Relaxed structures: C2/c Y2GeO5(20-1) on Cmce P(010)

1 cell of Y2GeO5(20-1) on 4 of P(010), with [010] along [100]; the film is strained by −0.9% and −3.4% in the plane and +1.5% along its normal. The learned potential PET-MAD placed the film on the substrate, for up to three pairs of terminations. DFT then relaxed up to 6 Å on each side of the interface, with the rest of the substrate held and the rest of the film rigid, and the same atoms of each slab alone.

The strained slab of C2/c Y2GeO5(20-1) alone (10 Ge, 50 O and 20 Y atoms), relaxed in r2SCAN+rVV10:
80
Lattice="-6.5743 0 0 -3.2871 -8.9673 0 0 0 32" pbc="T T F"
O -4.059 -3.612 6.924
O -7.958 -8.637 7.668
Y -5.868 -8.089 8.002
O -4.632 -6.202 8.065
Ge -3.587 -4.748 8.108
O -2.586 -1.379 8.072
Y -4.681 -1.853 8.176
O -6.716 -2.757 8.541
O -2.017 -5.343 8.646
O -4.128 -8.883 9.13
Y -6.387 -4.864 9.239
Ge -1.285 -1.621 9.206
Y -8.943 -7.608 9.296
O -4.236 -3.959 9.601
O -6.742 -7.093 9.688
O -5.121 -0.8 10.196
O -1.855 -2.171 10.741
O -6.947 -4.736 11.276
Y -2.679 -4.216 11.447
O -8.923 -6.757 11.572
Y -6.679 -6.97 11.904
Ge -4.953 -1.195 11.864
O -4.755 -8.1 12.067
O -4.192 -2.724 12.265
O -4.384 -5.383 12.495
O -3.917 -0.036 12.64
Ge -3.658 -6.956 12.775
Y -1.964 -1.186 12.787
O -6.301 -1.369 12.983
Y -6.011 -3.89 13.131
O -1.712 -3.409 13.33
O -6.6 -6.002 13.907
O -3.317 -7.412 14.402
O -1.714 -1.036 14.979
Y -6.013 -0.555 15.18
O -6.31 -3.073 15.33
Ge -6.949 -6.456 15.533
Y -1.97 -3.258 15.52
O -3.928 -4.412 15.661
O -7.648 -8.041 15.808
O -4.275 -1.678 16.189
O -8.001 -5.308 16.328
Y -3.38 -6.458 16.475
Ge -4.974 -3.263 16.463
O -5.618 -6.646 16.671
Y -2.621 -0.194 16.819
O -3.633 -8.678 17.017
O -2.03 -2.306 17.595
O -5.313 -3.717 18.09
O -3.631 -6.309 18.668
Y -5.906 -5.829 18.867
O -5.609 -8.345 19.018
Y -3.375 -8.53 19.208
Ge -1.682 -2.761 19.221
O -4.704 -0.714 19.351
O -7.561 -4.347 19.492
O -7.723 -7 19.735
O -7.152 -1.622 19.918
Ge -6.959 -8.524 20.14
Y -5.228 -2.745 20.1
O -2.988 -2.947 20.431
Y -2.664 -5.508 20.562
O -4.974 -4.981 20.72
O -3.48 -7.551 21.256
O -6.79 -8.918 21.805
O -5.169 -2.632 22.315
O -7.693 -5.761 22.411
Y -2.966 -2.107 22.718
Ge -4.062 -8.099 22.791
Y -5.538 -4.858 22.762
O -1.197 -0.841 22.84
O -5.208 -6.966 23.45
O -3.34 -4.376 23.37
Y -7.255 -7.85 23.817
O -9.351 -8.337 23.945
Ge -8.344 -4.966 23.907
O -7.3 -3.511 23.935
Y -6.048 -1.631 23.993
O -3.959 -1.065 24.333
O -7.869 -6.104 25.089
